Relaxed structures from a DFT study of Si on C's site near the interface of SiO2 on the polar faces of 4H-SiC

They can include metastable forms and reference structures, such as a clean host or a free molecule. Learned potentials proposed many of the starting structures, and made any amorphous part.

A periodic cell (C181H16O126Si241, charge +1, net moment 1 μB), relaxed in HSE06:
564
Lattice="10.6704 11.089 0 -11.524 11.089 0 -0.8096 0.6209 25.9901" pbc="T T T"
Si 3.137 7.548 0.395
C 4.069 4.523 0.534
C 3.644 15.732 0.506
C -7.921 7.627 0.637
C -4.932 6.867 0.712
C 6.154 6.876 0.665
C -2.821 9.04 0.709
C 8.282 9.044 0.705
C 2.332 10.635 0.738
C -3.55 12.139 0.741
C 7.547 12.155 0.735
C -6.57 12.689 0.656
C 4.518 12.748 0.664
C 0.549 16.4 0.73
C 1.889 2.357 0.787
C -1.092 3.04 0.806
C -4.054 3.902 0.788
C 0.92 5.234 0.765
C -1.898 6.078 0.804
C 0.173 8.294 0.821
C -5.781 9.806 0.792
C 5.346 9.877 0.804
C -8.771 10.555 0.774
C -0.661 11.212 0.777
C 10.43 11.203 0.782
C 1.461 13.511 0.777
C -1.504 14.148 0.802
C -4.487 14.982 0.778
C -2.329 17.154 0.808
C -0.238 19.383 0.815
Si 3.207 14.009 1.248
Si 2.334 16.947 1.179
Si 2.711 5.588 1.278
Si -6.213 8.082 1.345
Si -4.061 10.332 1.285
Si 7.078 10.364 1.292
Si -7.879 13.913 1.262
Si -5.792 16.207 1.289
Si 5.318 16.226 1.302
Si -3.643 18.423 1.349
Si 0.584 3.526 1.416
Si -2.352 4.328 1.397
Si -3.236 7.327 1.353
Si 5.067 8.18 1.444
Si 1.798 9.002 1.437
Si -1.133 9.522 1.398
Si -7.051 11.023 1.375
Si 4.05 11.085 1.378
Si -10.059 11.733 1.405
Si 1.031 11.805 1.387
Si -4.92 13.262 1.36
Si 6.181 13.282 1.365
Si 0.179 14.691 1.406
Si -2.784 15.409 1.4
Si -0.643 17.683 1.448
Si 1.477 19.906 1.357
Si -1.53 20.593 1.391
Si -0.219 6.576 1.465
Si -1.887 12.464 1.512
Si 9.212 12.452 1.514
C 2.331 16.935 3.13
C 2.754 5.812 3.181
C -3.212 7.323 3.236
C -6.213 8.072 3.225
C -4.058 10.316 3.199
C 7.047 10.321 3.206
C -4.924 13.242 3.243
C 6.177 13.247 3.246
C -7.899 13.97 3.183
C 3.2 13.996 3.172
C -5.792 16.204 3.19
C 5.308 16.205 3.201
C -3.645 18.412 3.231
C 1.485 19.893 3.242
C 0.623 3.599 3.286
C -2.352 4.363 3.268
C -0.214 6.575 3.307
C 4.902 8.085 3.272
C 1.902 8.832 3.279
C -1.093 9.529 3.272
C -7.055 11.03 3.251
C 4.042 11.047 3.251
C -10.051 11.75 3.279
C 1.049 11.768 3.266
C -1.916 12.482 3.343
C 9.181 12.478 3.345
C 0.195 14.707 3.277
C -2.786 15.45 3.268
C -0.642 17.663 3.296
C -1.519 20.612 3.269
Si 4.459 6.332 3.842
Si -4.501 8.573 3.841
Si 1.92 15.222 3.832
Si 4.027 17.432 3.831
Si 0.215 1.887 3.942
Si 2.343 4.096 3.867
Si -0.647 4.842 3.908
Si -3.654 5.599 3.86
Si 1.499 7.071 3.867
Si -1.513 7.809 3.901
Si 6.625 8.586 3.876
Si -7.484 9.303 3.876
Si 3.616 9.33 3.892
Si 0.608 10.052 3.918
Si -2.373 10.758 3.911
Si 8.738 10.756 3.917
Si -5.35 11.518 3.871
Si 5.755 11.529 3.875
Si -8.333 12.254 3.876
Si 2.764 12.282 3.869
Si -0.214 12.996 3.932
Si -3.223 13.726 3.899
Si 7.879 13.728 3.9
Si -6.21 14.473 3.851
Si 4.89 14.484 3.852
Si -1.077 15.938 3.902
Si -4.082 16.685 3.858
Si 1.078 18.162 3.86
Si -1.933 18.895 3.896
Si 0.199 21.11 3.895
C -3.65 5.599 5.748
C 4.459 6.345 5.736
C -4.503 8.568 5.737
C -6.208 14.472 5.747
C 4.891 14.473 5.747
C 1.921 15.218 5.738
C -4.08 16.689 5.746
C 4.031 17.433 5.73
C 0.204 1.895 5.808
C 2.346 4.116 5.758
C -0.648 4.85 5.779
C 1.501 7.077 5.754
C -1.508 7.811 5.776
C 6.602 8.571 5.756
C -7.486 9.303 5.765
C 3.613 9.31 5.772
C 0.62 10.04 5.795
C -2.372 10.758 5.785
C 8.73 10.757 5.79
C -5.352 11.508 5.758
C 5.749 11.509 5.761
C -8.336 12.258 5.771
C 2.761 12.266 5.765
C -0.223 12.991 5.8
C -3.225 13.724 5.774
C 7.875 13.724 5.776
C -1.08 15.942 5.775
C 1.071 18.163 5.75
C -1.936 18.897 5.773
C 0.198 21.117 5.783
Si 0.641 3.625 6.397
Si -2.366 4.364 6.38
Si 2.767 5.843 6.394
Si -0.212 6.581 6.378
Si -3.23 7.33 6.367
Si -6.208 8.067 6.375
Si 4.891 8.07 6.383
Si 1.911 8.803 6.401
Si -1.088 9.535 6.411
Si -4.081 10.279 6.401
Si 7.022 10.285 6.411
Si -7.056 11.024 6.399
Si 4.042 11.034 6.402
Si -10.038 11.754 6.415
Si 1.059 11.767 6.417
Si -1.943 12.488 6.391
Si 9.155 12.487 6.397
Si -4.935 13.227 6.383
Si 6.164 13.232 6.384
Si -7.905 13.976 6.402
Si 3.191 13.987 6.393
Si 0.217 14.722 6.386
Si -2.794 15.452 6.377
Si -5.79 16.2 6.369
Si 5.307 16.203 6.364
Si 2.341 16.935 6.388
Si -0.638 17.669 6.376
Si -3.651 18.416 6.374
Si 1.486 19.886 6.396
Si -1.509 20.621 6.408
C -5.368 5.115 8.243
C -0.208 6.584 8.248
C -3.233 7.335 8.237
C -2.791 15.449 8.25
C -5.795 16.203 8.245
C -0.636 17.673 8.247
C -3.659 18.423 8.242
C 0.647 3.629 8.267
C -2.363 4.36 8.252
C 2.763 5.843 8.284
C -6.208 8.066 8.265
C 4.89 8.066 8.269
C -9.187 8.798 8.281
C 1.91 8.8 8.283
C -1.084 9.538 8.287
C -4.081 10.282 8.287
C 7.017 10.284 8.294
C -7.059 11.022 8.29
C 4.038 11.025 8.29
C -10.042 11.76 8.298
C 1.056 11.764 8.297
C -1.945 12.483 8.258
C 9.152 12.482 8.263
C -4.941 13.217 8.26
C 6.157 13.218 8.262
C -7.906 13.974 8.293
C 3.19 13.978 8.286
C 0.221 14.721 8.259
C 2.336 16.933 8.28
C -1.51 20.626 8.286
Si -1.932 6.117 8.826
Si -1.481 14.197 8.85
Si -4.53 14.948 8.838
Si 6.567 14.95 8.838
Si -2.358 17.205 8.828
Si -1.055 3.107 8.856
Si 1.056 5.348 8.917
Si -4.931 6.833 8.889
Si -7.905 7.567 8.918
Si 3.192 7.567 8.922
Si 0.2 8.303 8.905
Si -2.8 9.048 8.905
Si -5.786 9.784 8.924
Si 5.311 9.787 8.927
Si -8.762 10.523 8.92
Si 2.335 10.527 8.92
Si -11.759 11.268 8.914
Si -0.662 11.27 8.911
Si -3.647 12.009 8.917
Si 7.45 12.011 8.923
Si -6.638 12.74 8.947
Si 4.459 12.745 8.944
Si -9.611 13.49 8.932
Si 1.487 13.495 8.928
Si -7.487 15.698 8.924
Si 3.61 15.701 8.919
Si 0.629 16.438 8.913
Si -5.357 17.921 8.894
Si -0.226 19.391 8.905
Si -3.224 20.137 8.909
C -1.044 3.094 10.711
C -1.933 6.121 10.67
C -1.47 14.183 10.706
C -4.541 14.937 10.684
C 6.557 14.938 10.684
C -2.361 17.21 10.672
C 1.054 5.343 10.82
C -4.931 6.831 10.781
C -7.904 7.568 10.818
C 3.194 7.568 10.821
C 0.195 8.296 10.789
C -2.801 9.046 10.793
C -5.788 9.784 10.823
C 5.31 9.784 10.825
C -8.769 10.525 10.803
C 2.329 10.525 10.802
C -11.765 11.275 10.8
C -0.668 11.276 10.796
C -3.645 12.013 10.822
C 7.452 12.014 10.827
C -9.615 13.499 10.832
C 1.482 13.501 10.827
C -7.485 15.698 10.825
C 3.613 15.7 10.82
C 0.626 16.433 10.817
C -5.357 17.919 10.785
C -0.233 19.384 10.789
C -3.228 20.134 10.797
C -6.643 12.739 10.869
C 4.454 12.741 10.867
Si -2.364 4.355 11.092
Si -2.791 15.444 11.091
Si -5.325 5.095 11.387
Si -0.257 6.561 11.396
Si -3.215 7.299 11.383
Si -9.201 8.8 11.416
Si 1.897 8.8 11.417
Si -1.083 9.544 11.391
Si -4.077 10.281 11.435
Si 7.021 10.281 11.441
Si -10.052 11.765 11.409
Si 1.045 11.767 11.404
Si -5.752 16.182 11.39
Si -0.685 17.651 11.396
Si -3.641 18.388 11.389
Si -1.51 20.632 11.396
Si -1.51 1.427 11.457
Si 0.604 3.622 11.459
Si 2.765 5.844 11.456
Si -6.197 8.061 11.461
Si 4.902 8.061 11.465
Si -7.076 10.998 11.48
Si 4.022 10.999 11.479
Si -1.937 12.516 11.452
Si -4.918 13.254 11.451
Si 6.179 13.256 11.452
Si -7.923 13.991 11.504
Si 3.175 13.993 11.498
Si 0.177 14.712 11.454
Si 2.338 16.934 11.452
C -2.36 4.338 12.813
C -2.787 15.426 12.812
C -5.281 5.082 13.264
C -0.286 6.53 13.291
C -3.198 7.268 13.273
C -9.223 8.795 13.285
C 1.876 8.796 13.287
C -1.082 9.558 13.256
C -4.079 10.279 13.318
C 7.019 10.279 13.325
C -10.05 11.767 13.263
C 1.048 11.768 13.257
C -5.707 16.169 13.266
C -0.715 17.619 13.293
C -3.624 18.356 13.28
C -1.51 20.646 13.262
C -1.517 1.452 13.429
C 0.562 3.626 13.408
C 2.783 5.858 13.357
C -6.183 8.055 13.398
C 4.918 8.054 13.402
C -7.081 10.979 13.399
C 4.018 10.979 13.396
C -1.943 12.541 13.423
C -4.904 13.266 13.38
C 6.192 13.268 13.38
C 0.134 14.715 13.401
C 2.355 16.947 13.353
C -7.944 14.01 13.462
C 3.154 14.012 13.453
Si -0.906 4.792 13.842
Si -3.461 5.437 13.787
Si -1.503 7.813 13.833
Si -1.332 15.881 13.84
Si -3.887 16.524 13.789
Si -1.93 18.902 13.844
Si -2.744 2.882 13.872
Si -6.546 6.298 13.917
Si 4.553 6.297 13.919
Si 1.419 7.072 13.891
Si -4.438 8.525 13.945
Si -10.482 10.045 13.879
Si 0.616 10.047 13.876
Si -2.37 10.774 13.919
Si 8.727 10.774 13.927
Si 2.734 12.238 13.95
Si -3.17 13.969 13.871
Si 0.991 18.16 13.888
Si 0.222 1.873 13.991
Si 2.243 4.196 14.042
Si 6.662 8.525 13.957
Si -7.548 9.214 14.027
Si 3.553 9.214 14.027
Si -5.357 11.515 13.958
Si 5.74 11.517 13.959
Si -8.366 12.235 13.961
Si -0.205 12.963 13.983
Si -6.177 14.503 13.958
Si 4.918 14.505 13.956
Si 1.815 15.285 14.034
C -2.38 4.408 15.129
C -2.804 15.495 15.128
H 1.256 7.144 15.338
H 0.826 18.233 15.333
O -6.313 6.162 15.545
O 4.788 6.159 15.547
O -1.562 7.94 15.46
O -10.434 10.213 15.522
O 0.668 10.218 15.518
O -2.368 10.508 15.548
O -1.987 19.032 15.473
O 0.422 1.656 15.65
O -4.115 8.556 15.572
O 6.989 8.561 15.586
O -7.794 8.937 15.64
O 3.318 8.932 15.641
O 8.732 10.511 15.556
O -5.463 11.517 15.572
O 5.627 11.523 15.573
O -8.578 12.114 15.589
O 2.525 12.123 15.577
O -0.004 12.75 15.642
O -6.015 14.716 15.587
O 5.074 14.719 15.585
O 1.552 15.568 15.647
O 1.98 4.483 15.656
Si -2.62 8.996 16.101
Si -3.04 20.091 16.121
H -2.398 4.449 16.214
Si -10.002 11.63 16.213
Si 1.102 11.639 16.2
H -2.82 15.535 16.213
Si -6.349 15.999 16.514
Si 4.742 16.003 16.512
H -0.716 1.754 17.082
Si 2.388 5.129 17.094
O 2.426 6.744 17.087
Si -8.065 8.244 17.096
Si 3.066 8.237 17.099
Si -5.306 11.824 17.134
Si 5.773 11.836 17.134
H -1.129 12.845 17.087
Si 1.952 16.221 17.083
O 1.986 17.833 17.072
O -4.074 12.85 17.304
O 7.006 12.857 17.314
O -7.656 15.655 17.396
O 3.433 15.662 17.395
O -4.846 5.271 17.65
O -2.372 8.922 17.666
O -6.636 12.54 17.729
O 4.441 12.56 17.718
O -5.269 16.358 17.654
O -2.787 20.036 17.69
O -6.618 8.196 17.79
O 4.526 8.171 17.776
O -9.888 11.489 17.813
O 1.232 11.507 17.797
O -1.098 1.535 17.94
O -5.042 10.392 17.854
O 6.037 10.407 17.86
O -1.513 12.636 17.947
O -9.071 9.084 18.044
O 2.075 9.098 18.046
O 1.504 4.581 18.333
O 1.058 15.678 18.316
Si 8.161 13.23 18.377
Si -2.927 13.25 18.365
O -2.406 3.762 18.513
O -2.821 14.871 18.485
Si -5.551 9.057 18.62
Si 5.553 9.065 18.627
O -2.164 6.463 18.719
O -2.61 17.564 18.689
Si -2.763 7.961 18.893
Si -9.641 10.313 18.928
Si 1.453 10.321 18.902
Si -3.153 19.073 18.928
O -4.371 8.016 18.977
Si -6.989 13.287 19.124
Si 4.096 13.309 19.114
O -4.761 19.174 19.052
Si -5.248 5.035 19.242
O -8.56 13.644 19.231
Si -5.671 16.115 19.245
O 2.535 13.69 19.25
O -6.082 14.567 19.411
O 5.024 14.572 19.408
Si -2.431 5.054 19.488
Si -2.851 16.158 19.467
Si 1.871 3.661 19.63
O 0.009 10.027 19.554
Si 1.437 14.796 19.634
H -6.711 17.022 19.721
H 4.374 17.022 19.714
O -0.376 21.123 19.662
O 7.726 12.522 19.767
O -3.375 12.575 19.767
O -6.225 9.545 19.991
O 4.808 9.543 19.964
O -3.906 5.219 20.13
O -8.589 10.632 20.142
O -4.323 16.296 20.125
O 0.498 2.984 20.157
O -2.163 8.639 20.21
O 2.459 10.647 20.155
O 0.083 14.097 20.18
O -6.579 12.239 20.273
O 4.495 12.244 20.252
O -2.471 19.653 20.258
Si 4.019 10.763 20.636
O -1.755 15.946 20.628
O -1.349 4.819 20.659
Si -1.074 9.71 20.705
Si -7.045 10.751 20.658
Si -1.446 20.762 20.813
O 2.459 4.54 20.89
O 2 15.731 20.862
Si -0.541 3.555 21.273
O 9.205 10.94 21.315
O -1.858 11.003 21.269
Si 8.217 12.223 21.267
Si -2.867 12.272 21.259
Si -0.957 14.695 21.278
O 0.993 6.55 21.592
O -1.577 2.42 21.729
O -2.001 13.563 21.733
O 0.655 17.783 21.77
O -0.297 8.961 21.901
Si 1.633 5.158 22.142
O -0.662 20.095 22.068
O -6.585 10.678 22.213
O 4.501 10.681 22.183
O -4.18 12.027 22.194
O 6.891 12.023 22.2
Si 1.233 16.319 22.167
O 0.395 4.141 22.48
Si 0.211 7.597 22.54
O -0.026 15.312 22.475
Si -0.211 18.722 22.76
Si -5.476 11.526 23.05
Si 5.601 11.503 23.051
O -1.03 6.802 23.23
O -1.527 17.875 23.223
O 2.471 5.461 23.505
O 2.122 16.534 23.506
O 1.375 8.057 23.557
O -6.294 12.659 23.833
O 4.754 12.589 23.874
O 4.171 8.413 23.964
O 0.738 19.01 24.047
O -2.228 4.486 24.143
O 2.46 10.34 24.133
O -2.682 15.554 24.127
O -7.382 14.796 24.24
O -1.327 2.048 24.344
O -6.012 6.023 24.313
O -7.149 8.21 24.289
O -4.403 8.254 24.31
Si 2.621 8.75 24.254
O 6.17 10.61 24.265
O -4.926 10.657 24.287
O 0.006 11.249 24.345
O -1.749 13.132 24.34
O 3.812 14.813 24.252
O -6.569 17.153 24.335
O -4.746 19.305 24.309
O -8.711 10.127 24.352
O -2.376 10.387 24.359
O -11.086 11.266 24.355
O -8.891 12.685 24.39
O 2.151 12.821 24.419
O -2.795 21.488 24.354
Si -1.454 5.897 24.489
Si -1.903 16.959 24.487
Si 3.619 5.153 24.618
Si 3.281 16.267 24.605
Si -5.771 7.534 24.836
Si 5.344 7.578 24.752
Si -8.648 8.574 24.777
Si -3.777 9.688 24.842
Si 7.346 9.681 24.834
Si -7.43 13.293 24.757
Si 3.661 13.326 24.771
Si -9.588 11.332 24.923
Si 1.511 11.411 24.87
Si -1.459 11.639 24.902
Si 9.647 11.646 24.908
Si -2.29 3.133 25.068
Si -2.716 14.216 25.068
O -0.05 5.709 25.328
O -0.501 16.746 25.313
O -2.487 6.794 25.368
O -4.063 13.234 25.357
O 7.025 13.241 25.351
O -2.927 17.848 25.381
H 0.999 2.987 25.683
H -4.838 4.507 25.684
H -0.643 8.897 25.716
H -6.622 10.443 25.69
H 4.52 10.459 25.702
H 0.568 14.144 25.674
H -5.266 15.581 25.673
H -1.064 19.959 25.711
